Relaxed structures: amorphous SiO2/HfO2 with an oxide layer of 50% Mg and 50% Pm

Each slab has the added oxide between SiO2 below and HfO2 above. Learned potentials melted, quenched and relaxed it. DFT then relaxed only its middle, for up to 12 steps.

A slab (Hf24Mg4O106Pm4Si24), relaxed in r2SCAN:
162
Lattice="10.5 0 0 0 10.5 0 0 0 29" pbc="T T F"
O 4.816 9.271 5.385
O 5.303 1.534 5.511
O 2.946 6.941 5.608
O 7.318 10.379 5.596
O 1.127 8.597 5.699
O 5.71 4.229 5.812
Si 5.718 0.02 5.959
O 1.994 0.681 6.029
O 5.503 6.865 6.093
Si 4.252 7.87 6.101
O 0.053 6.23 6.175
O 7.854 5.862 6.311
Si 1.434 7.113 6.294
O 9.991 10.393 6.302
Si 5.011 2.874 6.393
O 3.381 3.003 6.359
O 0.699 2.908 6.469
Si 1.025 9.971 6.528
Si 8.499 0.38 6.608
O 8.59 2.023 6.586
Si 6.28 5.552 6.6
Si 2.096 2.129 6.785
Si 9.253 5.872 7.143
Si 9.8 2.844 7.316
O 5.594 0.103 7.582
O 3.852 8.416 7.568
O 9.397 4.352 7.682
O 5.571 2.79 7.938
O 1.685 7.072 7.914
O 1.512 9.627 8.058
O 8.112 10.235 8.052
O 6.005 5.307 8.201
O 2.183 1.842 8.389
O 9.069 6.907 8.407
Si 2.499 8.381 8.449
O 10.091 1.973 8.652
Si 6.66 10.375 8.764
Si 5.738 3.947 9.077
Si 1.01 2.326 9.377
O 6.39 8.911 9.511
O 1.06 3.936 9.553
O 4.316 4.099 9.84
O 6.865 0.961 9.954
Si 9.328 6.66 9.997
O 2.811 8.448 10.015
O 6.745 3.683 10.237
O 8.532 5.379 10.514
O 0.351 6.359 10.456
O 8.752 8.098 10.745
O 1.149 1.584 10.795
Si 1.008 4.895 10.871
O 8.708 2.479 11.035
Si 6.858 8.53 11.015
Si 8.03 3.963 11.133
O 2.53 5.157 11.334
Si 7.683 0.909 11.411
Si 3.806 4.122 11.377
Si 2.4 8.954 11.505
O 9.276 0.215 11.584
O 0.745 8.989 11.615
O 3.375 2.601 11.795
O 2.937 10.471 11.768
O 6.261 7.345 11.852
Si 9.649 9.146 11.877
O 7.062 9.859 11.857
Si 2.294 1.431 12.026
O 0.221 4.113 12.027
Mg 10.225 2.081 12.208
O 4.783 4.727 12.473
O 2.958 7.962 12.619
O 7.082 1.666 12.743
O 7.773 4.231 12.713
Mg 4.554 6.724 12.786
O 1.354 1.644 13.302
O 9.318 8.521 13.283
Si 7.739 2.85 13.688
O 9.287 2.411 13.973
Pm 0.713 4.271 14.341
Mg 5.379 4.342 14.337
Pm 7.859 6.969 14.341
Pm 1.074 7.729 14.278
O 2.378 5.733 14.394
O 9.938 6.07 14.527
O 5.29 6.378 14.605
O 6.882 3.293 14.923
O 0.777 9.567 15.548
Pm 10.268 1.064 15.703
O 4.3 4.126 15.92
Hf 3.679 6.129 15.94
O 8 8.209 16.033
O 0.982 2.946 16.191
O 2.331 7.653 16.219
O 9.057 1.943 17.408
Hf 1.167 8.891 17.488
O 2.674 5.122 17.623
O 4.757 6.879 17.563
O 9.86 10.099 17.605
O 2.85 10.188 17.679
Hf 4.723 3.626 17.796
O 6.457 4.794 17.754
O 9.767 4.53 17.941
Hf 8.218 8.813 17.874
O 6.257 9.478 17.941
Hf 1.208 3.678 18.022
O 6.056 2.226 18.144
O 10.212 7.555 18.098
Hf 7.894 3.324 18.268
Hf 4.402 8.83 18.333
O 3.101 2.58 18.394
O 2.415 7.947 18.827
O 7.88 7.22 19.03
O 0.824 2.137 19.229
Hf 2.597 0.853 19.319
Hf 9.654 0.904 19.269
Hf 9.664 6.027 19.263
Hf 6.198 6.161 19.268
Mg 6.41 0.656 19.379
Hf 3.003 6.21 19.36
O 4.576 4.767 19.656
O 1.109 5.155 19.709
O 8.161 10.012 19.698
O 0.985 10.129 19.699
O 8.164 2.17 19.798
O 7.978 4.86 19.805
O 4.431 10.335 19.756
O 4.711 7.492 19.882
O 2.8 0.785 21.413
O 6.295 0.781 21.414
O 9.8 0.78 21.419
O 2.802 6.035 21.421
O 6.297 6.031 21.424
O 9.797 6.03 21.423
O 2.794 3.508 21.615
O 6.296 3.507 21.615
O 9.8 3.504 21.614
O 2.796 8.759 21.618
O 6.298 8.754 21.613
O 9.797 8.755 21.61
Hf 1.047 4.619 21.908
Hf 4.546 4.621 21.908
Hf 8.049 4.62 21.906
Hf 1.046 9.871 21.9
Hf 4.548 9.869 21.901
Hf 8.047 9.87 21.9
Hf 2.797 2.032 23
Hf 6.295 2.033 22.998
Hf 9.798 2.034 23.001
Hf 2.797 7.285 23.005
Hf 6.298 7.282 23.005
Hf 9.798 7.287 23.002
O 1.055 0.738 23.373
O 4.549 0.738 23.372
O 8.04 0.742 23.37
O 1.045 3.179 23.433
O 4.543 3.179 23.429
O 8.049 3.181 23.426
O 1.053 5.991 23.377
O 4.548 5.988 23.383
O 8.049 5.99 23.379
O 1.043 8.432 23.427
O 4.548 8.428 23.426
O 8.048 8.432 23.426

A slab (Hf24Mg4O106Pm4Si24), relaxed in r2SCAN:
162
Lattice="10.5 0 0 0 10.5 0 0 0 29" pbc="T T F"
O 3.835 1.949 5.501
O 5.42 7.312 5.5
O 4.566 9.791 5.583
O 4.214 4.76 5.748
O 7.179 9.641 5.661
O 2.009 0.063 5.934
O 2.869 7.014 6.038
O 0.617 8.298 5.991
O 9.753 10.49 5.993
Si 3.579 0.453 6.144
O 0.619 5.64 6.127
Si 5.799 8.831 6.066
Si 4.319 6.324 6.243
Si 3.627 3.347 6.347
O 7.817 1.751 6.35
Si 8.202 0.136 6.473
O 2.006 3.444 6.524
Si 0.658 9.84 6.489
O 9.778 3.491 6.635
Si 1.352 7.005 6.587
Si 0.667 4.243 6.957
Si 8.435 2.931 7.335
O 3.978 0.544 7.722
O 4.425 3.103 7.742
O 5.976 8.555 7.659
O 4.625 6.351 7.846
O 7.401 4.099 7.858
O 0.725 9.852 8.098
O 8.092 10.269 8.068
O 1.272 7.04 8.221
Si 4.677 1.736 8.581
O 0.771 4.534 8.555
O 8.822 2.155 8.702
Si 5.634 7.336 8.672
O 9.383 7.996 8.76
O 6.238 1.427 8.905
Si 0.416 8.344 8.878
Si 7.788 0.97 9.116
O 6.863 6.361 9.121
Si 7.424 4.805 9.317
O 8.975 4.899 9.889
O 4.764 7.829 9.921
O 3.979 2.04 10.01
Si 0.084 4.628 10.006
Mg 8.113 8.037 10.122
O 6.631 4.055 10.452
O 0.84 8.362 10.475
O 8.223 0.446 10.581
O 0.392 3.181 10.703
O 4.308 10.177 10.908
O 0.643 5.759 11.029
Si 5.097 8.798 11.167
Si 3.705 1.12 11.295
O 6.684 8.772 11.331
O 2.083 1.135 11.499
Si 0.225 7.286 11.559
O 9.108 7.406 11.647
Si 0.879 2.187 11.859
Si 8.489 0.745 12.14
O 10.034 1.297 12.336
Pm 7.449 4.331 12.5
O 7.262 1.718 12.639
O 4.352 8.277 12.555
O 4.519 1.552 12.657
O 6.207 6.328 12.685
O 0.843 7.484 13.033
Mg 7.749 7.616 13.09
O 8.432 9.917 13.075
O 1.422 2.932 13.18
O 3.739 5.657 13.331
Si 4.795 6.859 13.266
Si 5.86 1.786 13.602
O 9.347 3.54 13.724
Mg 2.054 4.745 13.701
O 5.945 3.363 14.008
O 8.468 5.963 13.965
Si 9.443 4.87 14.629
Si 8.877 9.826 14.66
O 5.836 0.715 14.802
O 0.469 5.446 14.754
O 5.072 7.303 14.824
O 10.47 9.608 14.755
Pm 0.455 1.704 14.898
Pm 4.058 9.57 14.924
Hf 0.589 7.583 15.029
O 8.047 8.555 15.18
O 8.639 0.796 15.355
O 2.915 4.149 15.379
Pm 4.986 4.98 15.353
O 2.467 0.805 15.501
O 2.378 7.997 15.47
O 8.847 4.402 16.075
O 9.784 7.208 16.725
Hf 7.417 0.819 17.019
O 0.928 2.627 17.028
O 6.294 2.65 17.108
O 6.391 9.536 17.088
O 3.788 9.699 17.134
Hf 2.374 4.305 17.229
O 1.563 6.145 17.329
O 6.871 6.074 17.288
Hf 7.954 8.002 17.328
O 1.205 9.641 17.393
Hf 2.482 0.75 17.513
Mg 2.491 7.986 17.514
Hf 7.758 4.112 17.636
O 4.215 5.156 17.566
O 8.796 9.943 17.728
O 3.431 2.657 17.837
O 8.698 2.208 17.964
Hf 0.033 6.272 18.633
O 4.074 7.71 18.701
Hf 5.107 9.499 18.707
Hf 5.125 2.388 18.82
Hf 10.437 2.762 18.795
O 9.281 4.589 18.826
Hf 5.398 6.223 18.776
Hf 10.409 9.468 18.819
O 9.164 7.76 19.012
O 3.948 0.673 19.1
O 6.488 0.829 19.091
O 0.939 0.932 19.194
O 1.293 4.305 19.196
O 6.301 4.266 19.248
O 6.574 7.922 19.183
O 1.228 7.867 19.279
O 0.061 2.595 20.893
O 5.306 2.611 20.892
O 0.065 6.098 20.894
O 5.31 6.101 20.892
O 0.058 9.604 20.887
O 5.308 9.599 20.885
O 2.585 2.605 21.091
O 7.835 2.605 21.086
O 2.588 6.102 21.087
O 7.84 6.099 21.081
O 2.585 9.604 21.08
O 7.832 9.6 21.091
Hf 1.47 0.853 21.373
Hf 6.722 0.853 21.373
Hf 1.472 4.353 21.379
Hf 6.719 4.353 21.377
Hf 6.721 7.848 21.373
Hf 1.472 7.853 21.371
Hf 4.056 2.604 22.477
Hf 9.306 2.6 22.475
Hf 4.057 6.104 22.477
Hf 9.305 6.099 22.474
Hf 4.056 9.602 22.468
Hf 9.308 9.6 22.473
O 0.099 0.848 22.847
O 5.348 0.854 22.84
O 0.099 4.348 22.849
O 0.099 7.855 22.841
O 5.35 7.853 22.844
O 2.909 0.851 22.899
O 8.159 0.854 22.901
O 2.908 4.356 22.908
O 5.35 4.356 22.851
O 8.158 4.353 22.903
O 8.159 7.846 22.901
O 2.909 7.857 22.898

A slab (Hf24Mg4O106Pm4Si24), relaxed in r2SCAN:
162
Lattice="10.5 0 0 0 10.5 0 0 0 29" pbc="T T F"
O 3.696 0.195 5.354
O 1.957 2.213 5.392
O 0.95 10.071 5.441
O 6.264 9.827 5.554
O 7.103 7.134 5.727
O 8.821 9.131 5.737
Si 2.177 0.62 5.814
O 6.562 4.452 5.822
O 9.173 5.46 5.818
O 1.336 4.87 5.908
O 0.394 7.495 6.069
Si 5.102 0.3 6.21
O 3.919 3.954 6.166
Si 7.304 8.705 6.182
Si 10.387 9.056 6.225
O 5.554 1.892 6.33
Si 2.313 3.588 6.258
Si 7.601 5.665 6.264
Si 0.138 5.901 6.419
Si 5.445 3.518 6.624
O 2.238 0.575 7.422
O 4.855 10.169 7.695
O 2.057 3.175 7.806
O 6.982 8.707 7.796
O 10.259 9.547 7.768
O 7.612 5.646 7.887
O 0.058 5.784 8.033
O 5.776 3.847 8.214
Si 1.889 1.726 8.49
O 3.634 5.07 8.64
O 4.657 7.613 8.6
Si 5.565 8.991 8.56
O 0.335 1.472 8.886
Si 6.919 4.729 9.018
O 2.114 7.063 9.076
Si 10.296 10.442 9.096
Si 3.647 6.581 9.298
Si 0.848 6.05 9.414
Si 2.952 3.9 9.574
O 2.822 2.159 9.732
O 8.856 10.318 9.688
O 7.957 3.858 9.887
O 1.544 4.614 9.989
O 5.893 9.618 10.006
O 6.043 5.527 10.174
O 0.866 9.956 10.306
O 0.125 6.566 10.709
O 3.968 3.786 10.85
O 3.866 6.336 10.91
Mg 8.805 9.207 11.189
Si 4.982 4.981 11.409
Si 7.768 3.784 11.512
Si 6.054 10.153 11.544
Mg 3.401 1.847 11.784
O 5.148 0.913 11.905
Si 1.02 10.058 11.939
O 7.579 0.01 12.02
O 8.393 2.39 11.96
O 6.197 3.849 11.995
O 8.499 5.053 12.207
Pm 1.744 6.065 12.275
O 5.746 8.768 12.331
O 8.732 7.788 12.435
O 2.102 0.572 12.516
O 1.184 8.567 12.532
O 9.93 10.446 12.572
Si 8.681 1.117 12.937
O 1.214 3.885 12.89
O 4.249 5.19 12.943
Si 8.243 6.403 13.039
Mg 5.747 1.996 13.513
O 3.863 2.658 13.497
O 6.669 6.51 13.506
Si 5.911 7.976 13.716
O 9.82 2.053 13.982
Si 0.645 3.038 14.105
Si 4.19 4.065 14.146
O 4.399 7.64 14.121
O 7.596 1.116 14.244
Pm 10.287 8.4 14.309
O 9.131 6.342 14.405
O 1.543 6.845 14.456
O 5.67 3.806 14.817
O 6.832 8.79 14.787
O 4.789 0.614 15.013
O 1.716 2.099 14.969
O 0.236 4.074 15.337
O 3.306 4.737 15.341
Hf 2.76 0.43 15.351
Hf 3.234 6.799 15.432
O 1.034 9.819 15.685
Mg 8.787 2.244 15.815
Hf 6.444 10.485 15.797
O 8.11 4.102 15.946
Hf 6.379 5.102 16.221
Hf 9.557 5.516 16.196
O 3.276 8.896 16.219
O 5.168 6.75 16.561
O 10.4 7.436 16.637
O 7.334 1.392 16.883
Pm 1.546 3.195 17.107
O 2.852 1.127 17.225
O 7.827 6.193 17.344
Hf 1.297 8.649 17.343
O 10.137 1.901 17.367
O 2.656 6.901 17.499
O 5.831 9.67 17.525
Hf 4.531 8.3 17.784
O 0.071 4.877 17.852
O 5.881 4.444 18.004
O 0.196 9.66 18.589
O 2.857 4.13 18.704
Pm 6.668 2.38 18.758
O 3.074 9.289 18.831
Hf 10.096 0.944 19.07
Hf 3.087 0.729 19.237
Hf 6.823 5.872 19.187
Hf 2.936 5.889 19.259
Hf 9.798 5.798 19.397
O 8.193 4.497 19.53
O 4.841 6.889 19.481
O 1.363 1.729 19.672
O 4.712 1.692 19.703
O 8.412 1.638 19.81
O 1.161 6.74 19.751
O 8.339 7.128 19.75
O 3.041 0.497 21.404
O 6.545 0.497 21.405
O 10.044 0.496 21.406
O 3.048 5.748 21.405
O 6.55 5.747 21.401
O 10.046 5.746 21.403
O 3.049 3.024 21.605
O 6.551 3.026 21.602
O 10.048 3.025 21.603
O 3.048 8.276 21.599
O 6.547 8.275 21.596
O 10.048 8.274 21.599
Hf 1.297 1.913 21.89
Hf 4.801 1.914 21.889
Hf 8.298 1.912 21.891
Hf 1.298 7.163 21.886
Hf 4.797 7.163 21.884
Hf 8.298 7.163 21.884
Hf 3.049 4.498 22.991
Hf 6.551 4.502 22.989
Hf 10.048 4.498 22.991
Hf 6.546 9.747 22.988
Hf 10.046 9.749 22.989
Hf 3.047 9.75 22.989
O 1.295 0.544 23.363
O 4.795 0.545 23.361
O 8.296 0.545 23.366
O 1.298 3.352 23.419
O 4.802 3.355 23.415
O 8.299 3.356 23.416
O 1.299 5.794 23.359
O 4.801 5.795 23.358
O 8.298 5.798 23.362
O 1.297 8.603 23.411
O 4.798 8.603 23.412
O 8.295 8.604 23.408

A slab (Hf24Mg4O106Pm4Si24), relaxed in r2SCAN:
162
Lattice="10.5 0 0 0 10.5 0 0 0 29" pbc="T T F"
O 8.274 3.358 5.336
O 6.327 1.685 5.417
O 5.627 4.313 5.651
O 10.084 5.055 5.745
O 4.597 10.316 5.777
O 1.891 0.118 5.876
Si 6.782 3.162 5.907
O 0.167 2.249 6.05
Si 9.652 3.538 6.191
O 1.067 7.062 6.198
O 9.02 7.674 6.217
O 9.786 10.264 6.177
Si 5.993 0.391 6.345
O 7.184 9.766 6.279
O 3.271 8.268 6.417
O 3.303 5.57 6.492
Si 3.222 9.884 6.497
Si 0.534 0.724 6.579
Si 10.114 6.482 6.555
Si 8.67 9.215 6.707
Si 4.653 4.762 6.917
Si 2.508 6.942 6.909
O 6.888 3.154 7.536
O 4.352 3.371 7.753
O 9.363 3.619 7.775
O 5.704 0.952 7.869
O 5.41 5.811 7.883
O 3.261 10.345 8.049
O 9.987 6.098 8.147
O 0.81 0.624 8.209
Si 5.638 2.513 8.342
O 8.748 9.251 8.329
O 2.224 7.022 8.502
Si 9.175 4.836 8.813
O 6.569 7.898 8.827
Si 2.168 0.381 9.099
O 7.698 5.417 9.078
Si 6.348 6.304 9.082
Si 7.765 8.816 9.534
O 1.685 9.373 9.844
O 5.765 2.616 9.925
Si 1.932 7.782 9.892
O 2.627 1.422 10.161
O 9.847 4.563 10.234
O 7.122 10.076 10.375
O 1.983 4.507 10.576
O 8.659 8.014 10.563
O 5.933 6.052 10.666
O 0.699 6.919 10.664
Si 0.657 5.249 10.917
O 3.141 7.485 10.927
Mg 2.657 2.897 11.299
Si 6.11 2.781 11.471
O 7.227 3.942 11.695
Si 6.888 5.52 11.896
Si 7.374 10.441 11.948
O 4.66 3.373 12.112
O 6.602 1.42 12.174
Pm 9.752 8.041 12.384
O 8.935 10.397 12.376
O 0.207 5.192 12.518
Si 3.182 7.242 12.511
O 7.881 6.576 12.57
O 3.286 5.638 12.837
O 6.63 9.457 13.004
O 4.418 8.066 13.066
O 1.773 3.12 13.184
Si 4.45 4.617 13.212
O 5.824 5.472 13.198
O 1.783 7.647 13.295
Mg 6.301 7.543 13.469
Si 0.432 3.968 13.576
O 3.403 0.993 13.776
O 9.652 2.904 13.751
Mg 9.851 0.731 13.931
O 0.445 9.568 14.12
Pm 4.811 9.931 14.344
O 4.21 3.949 14.65
Si 1.53 8.544 14.693
Hf 2.774 2.358 14.89
O 0.457 4.535 15.092
O 2.988 8.939 15.281
O 8.079 5.51 15.393
O 5.713 7.736 15.356
Hf 9.012 3.859 15.534
O 8.987 0.542 15.619
O 8.226 8.387 15.744
O 0.914 7.599 15.921
O 1.163 1.842 15.989
Mg 5.606 3.585 16.13
O 7.429 2.788 16.196
O 4.2 2.012 16.331
Si 8.482 9.811 16.446
Hf 7.15 6.864 16.549
O 5.611 5.446 16.838
Pm 3.99 7.226 16.752
O 7.24 10.355 17.413
O 9.569 3.72 17.552
O 9.598 9.265 17.644
Hf 0.733 2.374 17.816
O 2.385 3.651 17.781
Hf 0.581 7.886 17.849
O 2.39 8.608 17.92
O 5.878 7.901 18.012
Hf 7.68 2.143 18.175
O 5.806 3.024 18.191
Hf 3.94 2.222 18.29
O 8.051 6.056 18.388
O 9.629 1.336 18.539
O 4.465 0.369 18.771
O 2.062 1.186 18.771
O 0.592 6.122 18.849
O 3.664 6.105 18.779
Pm 5.815 5.23 19.144
Hf 6.03 9.565 19.186
Hf 9.389 4.867 19.285
Hf 2.323 4.867 19.397
Hf 2.66 9.868 19.415
Hf 9.137 10.139 19.489
O 7.375 0.763 19.651
O 7.858 3.587 19.74
O 0.584 3.611 19.802
O 0.602 9.06 19.768
O 3.946 3.588 19.886
O 7.76 8.702 19.9
O 4.23 8.735 19.969
O 2.404 4.752 21.513
O 5.906 4.756 21.515
O 9.397 4.756 21.515
O 2.404 10.001 21.509
O 5.905 10.005 21.51
O 9.396 10.005 21.51
O 2.407 2.226 21.704
O 5.909 2.228 21.71
O 9.407 2.229 21.708
O 2.407 7.475 21.706
O 5.907 7.477 21.71
O 9.405 7.478 21.708
Hf 0.657 3.341 21.996
Hf 4.157 3.341 21.995
Hf 7.657 3.346 21.999
Hf 0.657 8.589 21.992
Hf 4.159 8.59 21.993
Hf 7.656 8.595 21.996
Hf 2.407 0.753 23.091
Hf 5.908 0.755 23.095
Hf 9.406 0.756 23.094
Hf 2.407 6.004 23.096
Hf 5.908 6.005 23.1
Hf 9.405 6.006 23.099
O 0.658 1.901 23.521
O 4.156 1.9 23.521
O 7.658 1.903 23.522
O 0.655 4.71 23.467
O 4.157 4.71 23.469
O 7.654 4.712 23.477
O 0.657 7.152 23.521
O 4.156 7.152 23.523
O 7.658 7.154 23.524
O 0.654 9.96 23.461
O 4.156 9.959 23.464
O 7.655 9.961 23.471

A slab (Hf24Mg4O106Pm4Si24), relaxed in r2SCAN:
162
Lattice="10.5 0 0 0 10.5 0 0 0 29" pbc="T T F"
O 10.432 10.447 5.16
O 2.629 0.649 5.261
O 0.204 5.222 5.258
O 7.85 9.579 5.283
O 0.784 2.546 5.438
O 2.8 4.302 5.378
O 8.093 5.905 5.449
O 5.471 4.987 5.49
O 6.049 7.687 5.642
O 9.876 7.841 5.612
Si 1.084 0.961 5.742
O 5.212 10.276 5.657
Si 1.238 4.073 5.839
Si 9.383 9.387 5.853
O 4.524 2.376 5.973
Si 6.55 6.152 5.956
Si 9.622 6.257 5.958
Si 6.425 9.243 6.041
Si 4.026 0.804 6.129
Si 4.257 4.004 6.073
O 1.032 0.646 7.329
O 1.184 4.244 7.451
O 9.28 9.691 7.458
O 4.113 4.438 7.63
O 6.723 6.075 7.551
O 9.85 6.064 7.577
O 6.734 9.429 7.643
O 3.598 0.367 7.663
Si 8.024 10.09 8.407
Si 2.177 0.593 8.451
O 7.815 1.216 8.497
Si 0.467 5.274 8.471
O 5.628 2.714 8.777
Si 4.715 4.041 9.055
Si 6.639 6.301 9.136
O 1.579 6.151 9.298
O 2.154 1.906 9.37
Si 7.038 2.213 9.486
O 1.777 9.866 9.48
O 10.216 4.448 9.598
O 5.667 5.138 9.718
O 8.103 6.111 9.772
O 5.928 7.62 9.761
O 8.126 9.433 9.803
O 7.89 3.514 9.865
O 3.451 3.987 10.078
Si 8.804 4.75 10.309
Si 2.677 2.686 10.657
Si 2.083 6.584 10.769
O 3.639 6.899 10.83
O 6.9 1.507 10.961
Si 1.243 9.557 10.998
Si 5.087 7.563 11.135
O 1.156 7.87 11.209
Mg 8.61 9.547 11.526
O 3.783 1.964 11.562
O 1.431 3.091 11.641
O 10.4 10.104 11.596
O 4.856 9.044 11.744
O 9.117 4.966 11.853
O 2.425 10.038 11.995
O 1.709 5.607 12.075
O 5.889 6.684 12.291
O 8.355 7.858 12.415
Si 7.342 1.582 12.508
Si 3.683 9.475 12.806
Si 1.546 4.138 12.872
O 7.293 10.469 12.915
O 8.759 2.124 13.046
Pm 10.223 6.711 13.109
Si 7.189 7.068 13.2
O 6.273 2.508 13.316
Hf 4.331 2.112 13.434
Mg 8.659 4.077 13.513
O 3.3 8.194 13.706
O 4.205 0.192 13.763
O 2.784 3.638 13.821
O 0.26 4.457 13.826
O 7.966 5.912 13.99
O 6.558 8.237 14.271
Si 7.366 9.682 14.37
O 8.943 9.516 14.678
Pm 9.822 1.339 15.077
O 4.539 2.741 15.335
O 6.706 0.098 15.504
O 8.754 3.644 15.525
O 0.166 6.644 15.47
Pm 4.383 7.535 15.463
O 0.934 2.887 15.817
O 5.85 5.813 15.953
Mg 9.959 8.512 15.996
O 0.718 10.277 15.955
Hf 10.358 4.59 16.206
Hf 2.865 3.242 16.263
Pm 6.465 3.251 16.387
O 2.305 5.073 16.991
O 8.627 1.117 17.083
O 5.668 8.58 17.137
O 2.823 1.431 17.242
O 8.157 8.179 17.207
O 2.954 8.335 17.182
Hf 6.729 6.566 17.504
Mg 1.318 6.791 17.451
Hf 1.811 10.039 17.55
Hf 7.03 10.31 17.513
O 5.86 1.45 17.805
O 4.413 3.616 17.788
O 0.321 8.44 17.825
O 9.91 5.818 17.907
O 7.29 4.679 17.965
O 10.149 3.294 18.113
O 4.908 6.508 18.466
Hf 4.106 1.708 18.83
Hf 4.45 8.548 18.763
Hf 9.601 1.46 18.858
Hf 9.201 8.209 18.936
Hf 3.478 5.063 19.01
O 3.438 10.264 19.006
O 8.54 10.076 19.129
O 0.783 0.117 19.186
Hf 8.866 4.533 19.191
O 2.099 6.545 19.233
O 6.014 9.855 19.273
O 2.7 3.154 19.436
O 7.818 6.725 19.552
O 8.349 2.642 19.788
O 4.995 5.149 20.744
O 5.065 8.182 20.716
O 10.361 4.947 20.76
O 10.344 8.26 20.808
O 10.453 1.483 20.937
O 2.404 8.435 20.93
O 5.215 1.47 20.987
O 2.481 4.973 20.989
O 2.421 1.317 21.075
Hf 1.581 3.181 21.217
Hf 1.374 6.636 21.235
Hf 6.407 10.13 21.223
O 7.676 4.674 21.279
Hf 1.292 10.132 21.299
Hf 6.617 6.5 21.406
O 7.652 8.526 21.45
O 7.726 1.042 21.875
Hf 3.891 8.408 22.344
Hf 6.528 2.979 22.365
Hf 9.255 4.859 22.463
Hf 4.01 5.109 22.498
Hf 9.313 8.201 22.501
Hf 3.943 1.222 22.597
Hf 9.488 1.522 22.596
O 0.251 3.185 22.742
O 3.167 3.186 22.667
O 0.061 6.612 22.805
O 2.747 6.726 22.833
O 5.239 6.938 22.78
O 5.186 9.945 22.793
O 8.121 6.552 22.924
O 2.636 10.069 22.906
O 10.159 10.096 22.949
O 8.338 3.132 23.305
O 5.699 4.465 23.284
O 5.468 1.912 23.604

A slab (Hf24Mg4O106Pm4Si24), relaxed in r2SCAN:
162
Lattice="10.5 0 0 0 10.5 0 0 0 29" pbc="T T F"
O 8.019 7.15 5.301
O 6.321 9.27 5.406
O 5.318 6.712 5.552
O 4.869 4.063 5.693
O 8.17 0.663 5.756
O 5.598 1.404 5.928
O 0.346 6.641 5.948
Si 6.573 7.713 5.879
O 3.066 2.214 6.106
Si 6.651 0.181 6.193
O 2.818 5.676 6.199
O 0.367 1.914 6.344
Si 4.449 5.534 6.293
Si 9.285 6.987 6.339
Si 4.62 2.615 6.426
O 8.524 3.012 6.525
Si 9.27 1.555 6.621
O 1.88 10.378 6.671
Si 1.857 1.486 6.903
Si 1.638 6.504 6.95
O 9.398 8.479 6.992
O 8.886 5.684 7.222
O 2.342 7.92 7.27
O 6.735 7.722 7.498
Si 8.494 4.187 7.638
O 6.513 10.289 7.791
O 9.37 0.597 7.944
O 4.791 5.529 7.888
Si 1.972 9.331 7.904
O 4.869 2.918 8.027
Si 9.541 9.507 8.248
O 7.057 4.287 8.338
O 1.124 5.967 8.416
O 2.27 1.735 8.491
Si 6.81 8.898 8.608
O 9.59 3.572 8.666
Si 5.484 4.293 8.683
O 0.569 9.319 8.741
O 3.149 9.835 8.896
O 8.322 9.089 9.244
Si 2.74 0.722 9.741
O 5.797 8.527 9.783
Si 0.868 6.24 9.989
O 5.32 4.352 10.221
Si 9.923 3.563 10.253
O 10.129 7.257 10.348
O 2.335 6.602 10.559
O 3.922 1.36 10.674
O 0.439 4.809 10.683
O 1.741 0.148 10.93
O 0.264 2.362 10.904
O 8.516 3.747 11.053
Si 5.933 7.937 11.29
Mg 4.725 3.071 11.385
O 7.49 7.438 11.468
Mg 10.331 0.52 11.602
O 4.812 6.794 11.575
Si 9.12 7.751 11.581
Si 3.361 6.059 11.718
O 3.305 4.453 11.929
Mg 1.708 3.29 12.036
O 9.245 9.318 12.009
O 5.638 9.201 12.276
O 8.587 1.438 12.379
Si 8.123 2.993 12.432
O 6.465 3.023 12.649
Pm 3.445 10.433 12.597
O 9.6 6.802 12.807
O 2.614 6.736 13.012
O 2.42 1.822 13.185
Pm 7.346 10.214 13.4
O 5.108 1.13 13.613
O 8.73 3.879 13.675
O 0.966 3.848 13.82
Hf 10.219 5.385 13.964
Si 5.968 2.377 14.147
O 0.555 0.188 14.499
Si 2.534 7.106 14.576
O 2.466 8.773 14.579
O 7.287 1.667 14.807
Hf 1.456 2.132 14.889
O 5.582 3.6 15.116
O 1.042 6.598 15.071
O 3.798 6.476 15.342
O 6.142 9.146 15.276
Si 1.451 9.753 15.476
O 9.25 5.605 15.663
Mg 3.974 4.514 15.822
O 2.485 0.42 16.024
Pm 8.256 3.423 15.975
O 10.359 2.467 16.235
O 2.801 2.965 16.18
O 0.657 8.809 16.553
Si 5.71 9.936 16.599
O 5.113 0.94 16.828
Hf 10.13 7.021 16.903
Pm 5.861 7.054 16.885
O 4.622 8.981 17.412
O 4.66 5.36 17.493
O 7.08 9.927 17.514
O 8.242 1.684 17.58
Hf 2.913 1.592 17.746
O 0.897 5.92 17.73
O 8.056 6.424 17.71
O 1.123 0.451 18.057
Hf 6.365 1.742 18.245
Hf 10.137 1.865 18.18
O 6.842 3.711 18.282
O 1.551 2.871 18.647
O 4.474 2.638 18.7
O 9.617 8.44 18.677
O 9.588 3.689 18.814
Hf 8.083 5.083 19.217
Hf 0.8 9.423 19.225
Hf 4.648 4.543 19.256
Hf 0.967 4.713 19.277
Hf 7.815 9.376 19.313
O 2.454 8.275 19.37
O 6.194 8.297 19.431
O 3.241 0.352 19.524
Hf 4.207 9.097 19.455
O 9.703 0.384 19.751
O 6.472 0.551 19.807
O 2.858 5.355 19.78
O 6.229 5.662 19.863
O 9.841 5.885 19.907
O 1.047 4.48 21.439
O 4.542 4.482 21.442
O 8.051 4.484 21.441
O 1.042 9.731 21.434
O 4.552 9.732 21.435
O 8.046 9.734 21.434
O 1.05 1.76 21.622
O 4.545 1.76 21.627
O 8.048 1.759 21.627
O 1.048 7.006 21.632
O 4.547 7.008 21.629
O 8.045 7.009 21.63
Hf 2.797 0.642 21.913
Hf 6.296 0.643 21.915
Hf 9.798 0.64 21.914
Hf 2.796 5.889 21.924
Hf 6.295 5.892 21.921
Hf 9.796 5.89 21.924
Hf 1.049 3.224 23.02
Hf 4.546 3.225 23.022
Hf 8.05 3.225 23.02
Hf 1.047 8.475 23.018
Hf 4.548 8.477 23.018
Hf 8.046 8.48 23.019
O 2.796 2.072 23.447
O 6.296 2.078 23.443
O 9.8 2.075 23.441
O 2.792 4.516 23.398
O 6.297 4.519 23.392
O 9.801 4.518 23.398
O 2.799 7.326 23.45
O 6.295 7.329 23.447
O 9.795 7.328 23.447
O 2.794 9.766 23.381
O 6.299 9.772 23.39
O 9.796 9.77 23.389
